Relaxed surfaces of W3PNi2C (Fd-3m)

Miller indices refer to the conventional cell with roughly a = 11.0 Å. A slab's termination, or an adsorbate's site, needn't be the most stable one. Unless it was free, the lattice is the bulk crystal's, which may come from another functional.

A (111) slab (8 C, 16 Ni, 8 P and 24 W atoms), relaxed in r2SCAN with the first 21 atoms held:
56
Lattice="7.7623 0 0 -3.8812 6.7224 0 0 0 26.6674" pbc="T T F"
W 1.941 1.641 10.963
W 0.451 4.221 10.963
W 3.43 4.221 10.963
Ni -1.941 4.149 12.402
Ni -3.199 6.328 12.402
Ni -0.683 6.328 12.402
W -0.451 1.98 12.547
W 4.332 1.98 12.547
W 1.941 6.123 12.547
Ni 1.941 3.361 12.959
P 1.941 1.12 13.708
C 5.822 1.12 13.708
P 0 4.482 13.708
P 3.881 4.482 13.708
Ni -1.941 5.602 14.456
W 4.332 0.26 14.868
W 7.311 0.26 14.868
W 5.822 2.84 14.868
Ni 0.683 2.635 15.014
Ni 3.199 2.635 15.014
Ni 1.941 4.814 15.014
C 1.941 3.361 7.491
P 3.932 0.029 7.697
P 7.712 0.029 7.697
P 5.822 3.303 7.697
Ni 5.822 1.12 7.973
W 0.417 2.482 8.448
W 3.464 2.482 8.448
W 1.941 5.12 8.448
Ni 1.941 0.313 8.717
Ni -0.699 4.885 8.717
Ni 4.58 4.885 8.717
W 4.322 0.255 10.144
W 7.321 0.255 10.144
W 5.822 2.852 10.144
C 0.017 2.25 10.484
C 3.865 2.25 10.484
C 1.941 5.583 10.484
P -1.941 5.602 10.567
W 1.941 0.642 16.404
W -0.415 4.721 16.404
W 4.296 4.721 16.404
P 1.941 3.361 16.815
C 3.892 0.006 16.872
C 7.751 0.006 16.872
C 5.822 3.348 16.872
W -0.415 2.001 17.394
W 4.296 2.001 17.394
W 1.941 6.081 17.394
Ni 1.941 1.945 18.649
Ni 0.714 4.069 18.649
Ni 3.167 4.069 18.649
W -1.941 4.084 18.744
W -3.255 6.361 18.744
W -0.626 6.361 18.744
Ni 5.822 1.12 19.275

A (111) slab (8 C, 16 Ni, 8 P and 24 W atoms), relaxed in r2SCAN with the first 18 atoms held:
56
Lattice="7.7623 0 0 -3.8812 6.7224 0 0 0 27.4159" pbc="T T F"
Ni -0.683 1.847 12.402
Ni 4.564 1.847 12.402
Ni 1.941 6.39 12.402
W 1.941 1.641 12.547
W 0.451 4.221 12.547
W 3.43 4.221 12.547
Ni -1.941 5.602 12.959
P 0 0 13.708
P 3.881 0 13.708
P -1.941 3.361 13.708
C 1.941 3.361 13.708
Ni 5.822 1.12 14.456
W 0.451 2.501 14.868
W 3.43 2.501 14.868
W 1.941 5.081 14.868
Ni 1.941 0.332 15.014
Ni -0.683 4.876 15.014
Ni 4.564 4.876 15.014
C -1.941 5.602 7.426
Ni 1.941 3.361 8.169
W 1.941 0.524 8.598
W -0.516 4.78 8.598
W 4.397 4.78 8.598
Ni 4.607 0.419 8.773
Ni 7.036 0.419 8.773
Ni 5.822 2.523 8.773
W 0.361 2.449 10.018
W 3.52 2.449 10.018
W 1.941 5.185 10.018
C 1.941 1.171 10.543
C 0.044 4.456 10.543
C 3.837 4.456 10.543
P 5.822 1.12 10.617
W -1.941 3.911 10.956
W -3.405 6.447 10.956
W -0.476 6.447 10.956
W 4.313 0.249 16.413
W 7.331 0.249 16.413
W 5.822 2.863 16.413
C -0.019 2.23 16.91
C 3.9 2.23 16.91
P -1.941 5.602 16.863
C 1.941 5.624 16.91
W 1.941 1.641 17.294
W 0.451 4.221 17.294
W 3.431 4.221 17.294
Ni -1.941 4.152 18.75
Ni -3.196 6.327 18.75
Ni -0.685 6.327 18.75
W -0.525 1.937 18.839
W 4.407 1.937 18.839
W 1.941 6.209 18.839
Ni 1.941 3.361 19.429
P 1.941 1.179 19.716
P 0.051 4.452 19.716
P 3.83 4.452 19.716

A (211) slab (20 C, 40 Ni, 20 P and 60 W atoms), relaxed in r2SCAN with the first 52 atoms held:
140
Lattice="7.7623 0 0 0 19.0138 0 0 0 25.944" pbc="T T F"
W 4.332 1.16 10.992
W 7.311 1.16 10.992
W 4.332 15.421 10.992
W 7.311 15.421 10.992
Ni 4.564 7.644 11.125
Ni 7.08 7.644 11.125
Ni 1.941 13.982 11.063
W 1.941 2.745 11.331
W 1.941 7.498 11.331
P 1.941 0 11.852
C 5.822 0 11.852
Ni 5.822 5.589 11.852
C 1.941 9.507 11.852
P 5.822 9.507 11.852
Ni 5.822 13.424 11.852
W 1.941 11.515 12.372
W 1.941 16.269 12.372
Ni 1.941 5.032 12.64
Ni 4.564 11.37 12.578
Ni 7.08 11.37 12.578
W 4.332 3.593 12.712
W 7.311 3.593 12.712
W 4.332 17.853 12.712
W 7.311 17.853 12.712
P 0 6.338 12.972
P 3.881 6.338 12.972
C 0 15.845 12.972
C 3.881 15.845 12.972
W 0.451 9.083 13.232
W 3.43 9.083 13.232
W 0.451 13.836 13.232
W 3.43 13.836 13.232
Ni 5.822 7.644 13.304
Ni 0.683 1.306 13.366
Ni 3.199 1.306 13.366
W 5.822 1.16 13.572
W 5.822 15.421 13.572
P 1.941 3.169 14.092
C 5.822 3.169 14.092
Ni 1.941 7.086 14.092
C 1.941 12.676 14.092
P 5.822 12.676 14.092
Ni 1.941 18.265 14.092
W 5.822 5.177 14.613
W 5.822 9.931 14.613
Ni 0.683 5.032 14.819
Ni 3.199 5.032 14.819
Ni 5.822 17.708 14.881
W 0.451 11.515 14.952
W 3.43 11.515 14.952
W 0.451 16.269 14.952
W 3.43 16.269 14.952
C 1.941 3.126 7.457
Ni 5.822 18.063 7.572
P 5.822 3.34 7.749
W 1.941 5.06 8.11
C 4.004 9.56 8.133
C 7.639 9.56 8.133
W 1.941 9.843 8.173
Ni 4.599 5.213 8.267
Ni 7.045 5.213 8.267
Ni 1.941 17.559 8.325
W 4.203 16.361 8.417
W 7.441 16.361 8.417
W 4.352 11.617 8.499
W 7.292 11.617 8.499
P 3.909 0.024 8.609
P 7.735 0.024 8.609
Ni 5.822 1.293 8.698
W 0.386 2.789 8.663
W 3.495 2.789 8.663
W 0.476 7.622 8.763
W 3.405 7.622 8.763
Ni 0.601 14.016 8.893
Ni 3.28 14.016 8.893
W 5.822 9.212 8.994
W 5.822 13.687 9.278
P 5.822 6.723 9.369
Ni 1.941 12.006 9.538
C 5.822 15.783 9.503
Ni 1.941 0.765 9.558
C 1.941 6.421 9.609
P 1.941 15.781 9.636
W 5.822 17.798 10.138
W 5.822 3.586 10.233
W 0.483 9.91 10.387
W 3.398 9.91 10.387
Ni 0.688 17.753 10.429
Ni 3.193 17.753 10.429
W 0.488 5.174 10.477
W 3.393 5.174 10.477
Ni 5.822 11.244 10.493
C 0.027 3.156 10.685
C 3.854 3.156 10.685
P 0.033 12.682 10.828
P 3.848 12.682 10.828
C 0.043 9.484 15.222
C 3.838 9.484 15.222
P 0.027 18.995 15.191
P 3.854 18.995 15.191
W 4.331 7.458 15.419
W 7.313 7.458 15.419
W 4.365 2.808 15.54
W 7.279 2.808 15.54
Ni 4.565 13.919 15.521
Ni 7.078 13.919 15.521
Ni 1.941 1.384 15.552
W 1.941 13.899 15.781
W 1.941 8.98 16.085
Ni 5.822 0.708 16.159
P 5.822 15.883 16.276
C 5.822 6.337 16.371
Ni 5.822 11.949 16.429
C 1.941 15.905 16.428
P 1.941 6.083 16.465
W 1.941 3.61 16.826
W 1.941 17.948 16.806
W 4.421 9.877 17.117
W 7.223 9.877 17.117
Ni 1.941 11.331 17.113
Ni 4.538 17.64 17.103
Ni 7.105 17.64 17.103
W 4.386 5.062 17.155
W 7.257 5.062 17.155
P 0.044 12.588 17.378
P 3.837 12.588 17.378
W 0.333 15.284 17.518
W 3.548 15.284 17.518
W 0.342 1.062 17.633
W 3.539 1.062 17.633
Ni 5.822 14.14 17.637
Ni 0.699 7.48 17.697
Ni 3.183 7.48 17.697
W 5.822 2.788 17.816
C 0.138 3.152 17.773
C 3.743 3.152 17.773
W 5.822 7.766 17.806
P 5.822 0.244 18.345
Ni 1.941 13.517 18.336
C 1.941 0.286 18.435

A (110) slab (12 C, 24 Ni, 12 P and 36 W atoms), relaxed in r2SCAN with the first 32 atoms held:
84
Lattice="7.7623 0 0 0 10.9776 0 0 0 27.7487" pbc="T T F"
P 1.941 2.744 11.934
C 5.822 2.744 11.934
C 1.941 8.233 11.934
P 5.822 8.233 11.934
W 4.332 4.117 12.385
W 7.311 4.117 12.385
W 0.451 6.861 12.385
W 3.43 6.861 12.385
Ni 1.941 0.483 12.616
Ni 5.822 10.495 12.616
P 0 0 13.874
P 3.881 0 13.874
W 5.822 2.01 13.874
Ni 0.683 2.262 13.874
Ni 3.199 2.262 13.874
W 1.941 4.754 13.874
C 0 5.489 13.874
C 3.881 5.489 13.874
W 5.822 6.223 13.874
Ni 4.564 8.716 13.874
Ni 7.08 8.716 13.874
W 1.941 8.968 13.874
Ni 1.941 0.483 15.132
Ni 5.822 10.495 15.132
W 4.332 4.117 15.364
W 7.311 4.117 15.364
W 0.451 6.861 15.364
W 3.43 6.861 15.364
P 1.941 2.744 15.815
C 5.822 2.744 15.815
C 1.941 8.233 15.815
P 5.822 8.233 15.815
Ni 1.941 0.653 7.584
Ni 5.822 10.325 7.584
W 4.54 1.36 8.736
W 7.104 1.36 8.736
W 0.659 9.618 8.736
W 3.222 9.618 8.736
W 1.941 0.958 9.971
Ni 0.666 3.273 9.962
Ni 3.215 3.273 9.962
W 5.822 3.382 10.011
W 1.941 7.596 10.011
Ni 4.547 7.705 9.962
Ni 7.096 7.705 9.962
W 5.822 10.02 9.971
C 0 0 10.064
C 3.881 0 10.064
P 0 5.489 10.16
P 3.881 5.489 10.16
Ni 1.941 4.987 11.22
Ni 5.822 5.991 11.22
W 4.272 1.389 11.542
W 7.371 1.389 11.542
W 0.391 9.589 11.542
W 3.49 9.589 11.542
W 4.351 1.369 16.325
W 7.292 1.369 16.325
W 0.47 9.608 16.325
W 3.411 9.608 16.325
Ni 1.941 5.038 16.514
Ni 5.822 5.939 16.514
P 0 5.489 17.562
P 3.881 5.489 17.562
W 1.941 0.81 17.688
Ni 0.692 3.326 17.748
Ni 3.189 3.326 17.748
Ni 4.573 7.652 17.748
Ni 7.07 7.652 17.748
W 5.822 10.168 17.688
W 5.822 3.451 17.79
W 1.941 7.527 17.79
C 0 0 17.851
C 3.881 0 17.851
W 4.265 1.488 19.233
W 7.378 1.488 19.233
W 0.384 9.49 19.233
W 3.497 9.49 19.233
P 1.941 2.474 19.575
P 5.822 8.504 19.575
C 5.822 2.662 19.667
C 1.941 8.316 19.667
Ni 1.941 0.341 20.193
Ni 5.822 10.636 20.193

A (331) slab (20 C, 40 Ni, 20 P and 60 W atoms), relaxed in r2SCAN with the first 76 atoms held:
140
Lattice="7.7623 0 0 3.8812 16.9176 0 0 0 30.1416" pbc="T T F"
Ni 4.564 10.264 11.812
Ni 7.08 10.264 11.812
W 9.703 10.509 11.754
W 4.332 16.814 11.799
W 7.311 16.814 11.799
W 5.822 7.838 12.384
Ni 9.703 13.224 12.407
Ni 1.941 1.962 12.476
C 3.881 7.123 12.552
C 7.762 7.123 12.552
Ni 5.822 12.284 12.628
C 5.822 15.582 12.552
P 9.703 15.582 12.552
Ni 5.822 1.022 12.698
W 1.941 6.408 12.721
Ni 3.199 3.982 13.293
Ni 8.445 3.982 13.293
W 4.332 14.35 13.306
W 7.311 14.35 13.306
W 5.822 3.737 13.35
W 3.43 8.801 13.687
W 8.213 8.801 13.687
P 3.881 1.781 13.812
P 7.762 1.781 13.812
P 5.822 10.24 13.812
C 9.703 10.24 13.812
W 3.43 11.679 13.936
W 8.213 11.679 13.936
W 4.332 6.129 14.317
W 7.311 6.129 14.317
Ni 8.445 16.497 14.33
Ni 10.961 16.497 14.33
W 5.822 16.742 14.273
Ni 1.941 2.539 14.925
W 9.703 14.071 14.902
Ni 5.822 8.195 14.995
Ni 5.822 1.6 15.147
P 1.941 4.897 15.071
C 5.822 4.897 15.071
C 3.881 13.356 15.071
C 7.762 13.356 15.071
Ni 1.941 7.255 15.216
W 5.822 12.641 15.239
W 4.332 3.665 15.825
W 7.311 3.665 15.825
Ni 4.564 10.215 15.811
Ni 7.08 10.215 15.811
W 9.703 9.97 15.869
W 4.332 15.033 16.206
W 7.311 15.033 16.206
P 3.881 8.014 16.33
P 7.762 8.014 16.33
C 5.822 16.472 16.33
P 9.703 16.472 16.33
W 0.451 0.994 16.454
W 3.43 0.994 16.454
Ni 3.199 5.812 16.849
Ni 8.445 5.812 16.849
W 5.822 6.057 16.791
W 3.43 12.362 16.836
W 8.213 12.362 16.836
W 1.941 3.386 17.421
Ni 5.822 8.772 17.444
Ni 9.703 14.428 17.513
C 3.881 2.671 17.589
C 7.762 2.671 17.589
P 5.822 11.13 17.589
C 9.703 11.13 17.589
Ni 1.941 7.832 17.665
Ni 5.822 13.488 17.735
W 5.822 1.956 17.758
W 3.43 9.898 18.343
W 8.213 9.898 18.343
Ni 8.445 16.448 18.33
Ni 10.961 16.448 18.33
W 5.822 16.203 18.387
Ni 1.941 1.017 7.514
C 5.822 3.049 7.585
Ni 9.703 16.487 7.886
W 4.427 1.87 8.373
W 7.216 1.87 8.373
P 3.925 6.105 9.093
P 7.719 6.105 9.093
W 4.536 16.128 9.08
W 7.107 16.128 9.08
W 5.822 4.321 9.194
Ni 3.181 3.949 9.32
Ni 8.463 3.949 9.32
W 1.941 1.707 9.841
Ni 5.822 7.037 9.768
C 3.882 0.852 10.048
C 7.761 0.852 10.048
C 9.703 9.28 10.141
W 5.822 0.035 10.19
Ni 1.941 5.927 10.15
P 5.822 9.169 10.294
W 3.436 8.101 10.741
W 8.208 8.101 10.741
W 5.822 14.509 10.825
Ni 8.448 14.624 10.789
Ni 10.958 14.624 10.789
W 4.309 2.544 11.181
W 7.335 2.544 11.181
C 5.822 3.978 11.226
P 1.941 3.975 11.336
W 4.333 5.417 11.456
W 7.31 5.417 11.456
P 3.872 12.49 11.478
P 7.772 12.49 11.478
P 3.885 14.228 18.653
P 7.759 14.228 18.653
W 4.291 4.339 18.818
W 7.352 4.339 18.818
P 1.941 5.756 18.779
C 5.822 5.794 18.822
W 4.272 7.219 18.899
W 7.371 7.219 18.899
W 0.575 1.589 19.222
W 3.306 1.589 19.222
W 9.703 12.288 19.311
Ni 4.552 12.137 19.355
Ni 7.091 12.137 19.355
P 5.822 0.734 19.884
W 5.822 9.693 19.872
Ni 1.941 3.745 19.973
C 3.861 8.887 20.101
C 7.782 8.887 20.101
Ni 5.822 2.94 20.287
W 1.941 8.022 20.349
Ni 3.159 5.748 20.759
W 5.822 5.682 20.81
Ni 8.485 5.748 20.759
W 3.456 10.634 21.162
W 8.187 10.634 21.162
P 5.822 11.782 21.246
C 9.703 11.882 21.35
W 4.531 7.847 21.682
W 7.113 7.847 21.682
Ni 5.822 9.945 22.436
Ni 9.703 8.85 22.548
